Relaxed structures: Y6AlGaN2

In Y6AlGaN2, a fraction x of the N atoms was replaced by C. Every composition used one cell of 10 atoms with 2 of these sites, and the atoms and the lattice relaxed.

Y6AlGaN2 (Fm-3m), relaxed in MS-B86bl (VASP):
{"group": "Fm-3m", "cell": {"a": 9.542}, "sites": [["Al", "4a", 0, 0, 0], ["Ga", "4b", 0, 0, 0.5], ["N", "8c", 0.25, 0.25, 0.25], ["Y", "24d", 0, 0.25, 0.25]]}

Y6AlGaN2 (Fm-3m), relaxed in HSE12+SOC (our DFT code):
{"group": "Fm-3m", "cell": {"a": 9.485}, "sites": [["Al", "4a", 0, 0, 0], ["Ga", "4b", 0, 0, 0.5], ["N", "8c", 0.25, 0.25, 0.25], ["Y", "24d", 0, 0.25, 0.25]]}

Y6AlGaCN (F-43m), relaxed in PBEsol (our DFT code):
{"group": "F-43m", "cell": {"a": 9.532}, "sites": [["Al", "4a", 0, 0, 0], ["C", "4d", 0.25, 0.25, 0.75], ["Ga", "4b", 0, 0, 0.5], ["N", "4c", 0.25, 0.25, 0.25], ["Y", "24g", 0.0008, 0.25, 0.25]]}

Y6AlGaCN (F-43m), relaxed in LDA (GPAW):
{"group": "F-43m", "cell": {"a": 9.437}, "sites": [["Al", "4a", 0, 0, 0], ["C", "4d", 0.25, 0.25, 0.75], ["Ga", "4b", 0, 0, 0.5], ["N", "4c", 0.25, 0.25, 0.25], ["Y", "24g", 0.0009, 0.25, 0.25]]}

Y6AlGaCN (F-43m), relaxed in MS-B86bl (VASP):
{"group": "F-43m", "cell": {"a": 9.66}, "sites": [["Al", "4a", 0, 0, 0], ["C", "4c", 0.25, 0.25, 0.25], ["Ga", "4b", 0, 0, 0.5], ["N", "4d", 0.25, 0.25, 0.75], ["Y", "24g", 0.0006, 0.25, 0.75]]}

Y6AlGaCN (F-43m), relaxed in r2SCAN+rVV10 (VASP):
{"group": "F-43m", "cell": {"a": 9.6}, "sites": [["Al", "4a", 0, 0, 0], ["C", "4d", 0.25, 0.25, 0.75], ["Ga", "4b", 0, 0, 0.5], ["N", "4c", 0.25, 0.25, 0.25], ["Y", "24g", 0.0007, 0.25, 0.25]]}

Y6AlGaCN (F-43m), relaxed in HSE06 (our DFT code):
{"group": "F-43m", "cell": {"a": 9.61}, "sites": [["Al", "4a", 0, 0, 0], ["C", "4d", 0.25, 0.25, 0.75], ["Ga", "4b", 0, 0, 0.5], ["N", "4c", 0.25, 0.25, 0.25], ["Y", "24g", 0.0006, 0.25, 0.25]]}

Y6AlGaC2 (Fm-3m), relaxed in LDA (GPAW):
{"group": "Fm-3m", "cell": {"a": 9.549}, "sites": [["Al", "4a", 0, 0, 0], ["C", "8c", 0.25, 0.25, 0.25], ["Ga", "4b", 0, 0, 0.5], ["Y", "24d", 0, 0.25, 0.25]]}

Y6AlGaC2 (Fm-3m), relaxed in MS-B86bl (VASP):
{"group": "Fm-3m", "cell": {"a": 9.782}, "sites": [["Al", "4a", 0, 0, 0], ["C", "8c", 0.25, 0.25, 0.25], ["Ga", "4b", 0, 0, 0.5], ["Y", "24d", 0, 0.25, 0.25]]}

Y6AlGaC2 (Fm-3m), relaxed in HSE06 (our DFT code):
{"group": "Fm-3m", "cell": {"a": 9.733}, "sites": [["Al", "4a", 0, 0, 0], ["C", "8c", 0.25, 0.25, 0.25], ["Ga", "4b", 0, 0, 0.5], ["Y", "24d", 0, 0.25, 0.25]]}

Y6AlGaC2 (Fm-3m), relaxed in HSE12+SOC (our DFT code):
{"group": "Fm-3m", "cell": {"a": 9.729}, "sites": [["Al", "4a", 0, 0, 0], ["C", "8c", 0.25, 0.25, 0.25], ["Ga", "4b", 0, 0, 0.5], ["Y", "24d", 0, 0.25, 0.25]]}
